Relaxed point defects in Mg3SSe2 (I-4m2)

Each is one defect in a periodic cell, named by the atoms that it adds and removes. Nearby atoms may have rearranged, and its site needn't be the most stable one. Unless it was free, the lattice is the bulk crystal's, which may come from another functional.

One interstitial Mg atom (Mg76S25Se50, charge +2), relaxed in r2SCAN+rVV10:
151
Lattice="-10.3219 -10.3219 -8.732 -10.3219 10.3219 -8.732 10.3219 -10.3219 -8.732" pbc="T T T"
Se -8.259 -8.254 -23.353
Se -12.386 -8.197 -23.372
Mg -8.211 -10.31 -21.845
Mg -8.261 -6.196 -21.833
Mg -12.374 -6.144 -21.821
Se -6.177 -14.445 -20.328
Se -10.264 -10.321 -20.294
Se -6.179 -10.329 -20.329
Se -10.319 -6.194 -20.313
Se -6.195 -6.208 -20.333
Mg -6.208 -4.147 -18.852
Mg -2.051 -4.147 -18.851
Mg -2.067 -16.504 -18.825
Mg -6.184 -12.387 -18.817
Mg -2.073 -12.387 -18.817
Mg -6.191 -8.27 -18.826
Mg -2.067 -8.27 -18.825
Mg -10.304 -8.238 -18.801
Mg -14.45 -4.126 -18.808
Mg -10.322 -4.127 -18.812
S -4.129 -16.503 -17.475
S -0.007 -16.508 -17.467
S -8.246 -12.387 -17.459
S -4.128 -12.387 -17.467
S -0.011 -12.387 -17.459
S -8.251 -8.266 -17.467
S -4.129 -8.271 -17.476
S -0.007 -8.265 -17.467
S -4.13 -4.159 -17.492
S -12.382 -4.133 -17.465
S -8.241 -4.13 -17.453
S -0.017 -4.129 -17.454
S -8.241 0 -17.453
S -0.017 0 -17.454
Mg -4.131 -2.065 -16.309
Mg -8.327 -2.065 -16.166
Mg 0.069 -2.065 -16.168
Mg 0.019 -18.56 -16.133
Mg -4.129 -14.442 -16.117
Mg -0.011 -14.448 -16.109
Mg -8.246 -10.325 -16.109
Mg -4.129 -10.332 -16.117
Mg -0.011 -10.325 -16.109
Mg -12.388 -6.194 -16.12
Mg -8.276 -6.213 -16.133
Mg -4.129 -6.227 -16.144
Mg 0.019 -6.213 -16.134
Mg -16.513 -2.065 -16.122
Mg -12.389 -2.065 -16.122
Se 2.05 -14.452 -14.601
Se -6.187 -14.435 -14.606
Se -2.07 -14.435 -14.606
Se -10.307 -10.321 -14.6
Se -6.187 -10.34 -14.606
Se -2.07 -10.339 -14.606
Se 2.05 -10.321 -14.601
Se -6.194 -6.255 -14.64
Se -2.063 -6.254 -14.641
Se -10.32 -6.198 -14.62
Se 2.063 -6.197 -14.621
Se -14.451 -2.065 -14.626
Se -10.306 -2.065 -14.606
Se -6.162 -2.066 -14.565
Se -2.097 -2.065 -14.567
Se 2.047 -2.065 -14.607
Se -14.45 2.068 -14.628
Se -10.32 2.068 -14.62
Se -6.194 2.124 -14.639
Mg -6.192 -12.388 -13.08
Mg -2.065 -12.387 -13.081
Mg 2.057 -12.387 -13.094
Mg -10.319 -8.256 -13.1
Mg -6.205 -8.309 -13.089
Mg -2.052 -8.307 -13.089
Mg 2.062 -8.255 -13.101
Mg -6.367 -4.308 -13.1
Mg -1.888 -4.306 -13.103
Mg -14.45 -4.128 -13.12
Mg -10.368 -4.142 -13.112
Mg 2.112 -4.141 -13.113
Mg -4.129 -2.065 -13.1
Mg -14.451 -0.001 -13.12
Mg -10.37 0.012 -13.112
Mg -6.369 0.175 -13.101
Mg -1.889 0.176 -13.103
Mg -14.451 4.121 -13.108
Mg -10.319 4.126 -13.1
Mg -6.205 4.177 -13.089
Se -4.129 -12.387 -11.574
Se 0.005 -12.387 -11.573
Se 4.129 -12.387 -11.587
Se -8.26 -8.257 -11.581
Se 0.003 -8.258 -11.581
Se -12.385 -8.244 -11.6
Se -4.128 -8.243 -11.594
Se 4.127 -8.244 -11.601
Se -12.401 -4.123 -11.596
Se -8.315 -4.131 -11.561
Se -4.127 -4.099 -11.637
Se 0.059 -4.131 -11.562
Se -12.402 -0.007 -11.596
Se -8.316 0.001 -11.561
Se -4.129 -0.031 -11.637
Se -12.385 4.114 -11.6
Se -8.261 4.128 -11.58
Se -4.129 4.114 -11.594
Mg -8.258 -10.324 -10.08
Mg -4.129 -10.325 -10.077
Mg 0 -10.325 -10.08
Mg 4.113 -10.305 -10.12
Mg 8.271 -10.305 -10.119
Mg -8.275 -6.213 -10.068
Mg 0.019 -6.213 -10.069
Mg 4.131 -6.182 -10.093
Mg -8.288 -2.065 -10.058
Mg 0.032 -2.065 -10.06
Mg -8.275 2.084 -10.068
Mg -8.258 6.195 -10.08
Mg -4.128 -6.265 -10.033
Mg -4.128 2.135 -10.034
Mg -4.128 -2.065 -9.893
S 6.192 -10.293 -8.76
S -6.198 -10.318 -8.734
S -2.06 -10.318 -8.734
S -6.193 -6.177 -8.747
S -2.063 -6.177 -8.746
S 2.071 -6.186 -8.735
S -6.22 -2.065 -8.709
S -2.035 -2.065 -8.709
S -6.193 2.047 -8.746
S -2.064 2.047 -8.746
S -6.197 6.189 -8.734
Mg -6.191 -8.258 -7.388
Mg -2.066 -8.258 -7.388
Mg 2.045 -8.239 -7.4
Mg 6.192 -8.225 -7.411
Mg 2.076 -4.127 -7.377
Mg -6.19 4.128 -7.389
Mg -6.21 -4.143 -7.349
Mg -2.046 -4.143 -7.349
Mg -6.21 0.014 -7.349
Mg -2.046 0.014 -7.349
Se -4.128 -4.128 -5.882
Se 0.015 -4.13 -5.868
Se -4.128 -0.002 -5.882
Se -4.128 4.124 -5.896
Mg -4.129 -2.065 -4.368
Mg 0.007 -2.065 -4.361
Mg -4.129 2.071 -4.376
Se -2.066 -2.065 -2.854
Se 2.06 -2.065 -2.84
